Relaxed crystal structures

ZnSnTeO6 (P42nm), relaxed in r2SCAN:
{"group": "P4_2nm", "cell": {"a": 4.696, "c": 9.309}, "sites": [["Te", "2a", 0, 0, 0], ["Zn", "2a", 0, 0, 0.3337], ["Sn", "2a", 0, 0, 0.6642], ["O", "4c", 0.291, 0.291, 0.0015], ["O", "4c", 0.311, 0.311, 0.3422], ["O", "4c", 0.3094, 0.3094, 0.6553]]}

ZnGeTeO6 (P321), relaxed in r2SCAN:
{"group": "P321", "cell": {"a": 8.483, "c": 4.556}, "sites": [["Zn", "3e", 0.6333, 0, 0], ["Ge", "3f", 0.3052, 0, 0.5], ["Te", "1a", 0, 0, 0], ["Te", "2d", "1/3", "2/3", 0.5106], ["O", "6g", 0.2149, 0.1088, 0.2386], ["O", "6g", 0.5291, 0.1158, 0.2664], ["O", "6g", 0.2265, 0.7817, 0.2836]]}

ZnGeTeO6 (P321), relaxed in r2SCAN:
{"group": "P321", "cell": {"a": 8.479, "c": 4.46}, "sites": [["Ge", "3e", 0.642, 0, 0], ["Zn", "3f", 0.2991, 0, 0.5], ["Te", "1a", 0, 0, 0], ["Te", "2d", "1/3", "2/3", 0.5082], ["O", "6g", 0.2212, 0.131, 0.2237], ["O", "6g", 0.5506, 0.1159, 0.2454], ["O", "6g", 0.2117, 0.7603, 0.2655]]}

ZnGeTeO6 (P312), relaxed in r2SCAN:
{"group": "P312", "cell": {"a": 9.848, "c": 4.54}, "sites": [["Te", "1a", 0, 0, 0], ["Te", "3k", 0.5043, 0.4957, 0.5], ["Zn", "1e", "2/3", "1/3", 0], ["Zn", "3j", 0.1803, 0.8197, 0], ["Ge", "1d", "1/3", "2/3", 0.5], ["Ge", "3k", 0.8461, 0.1539, 0.5], ["O", "6l", 0.1614, -0.0002, 0.2385], ["O", "6l", 0.6742, 0.5177, 0.2672], ["O", "6l", 0.4819, 0.6484, 0.2682], ["O", "6l", 0.3357, 0.3271, 0.2827]]}
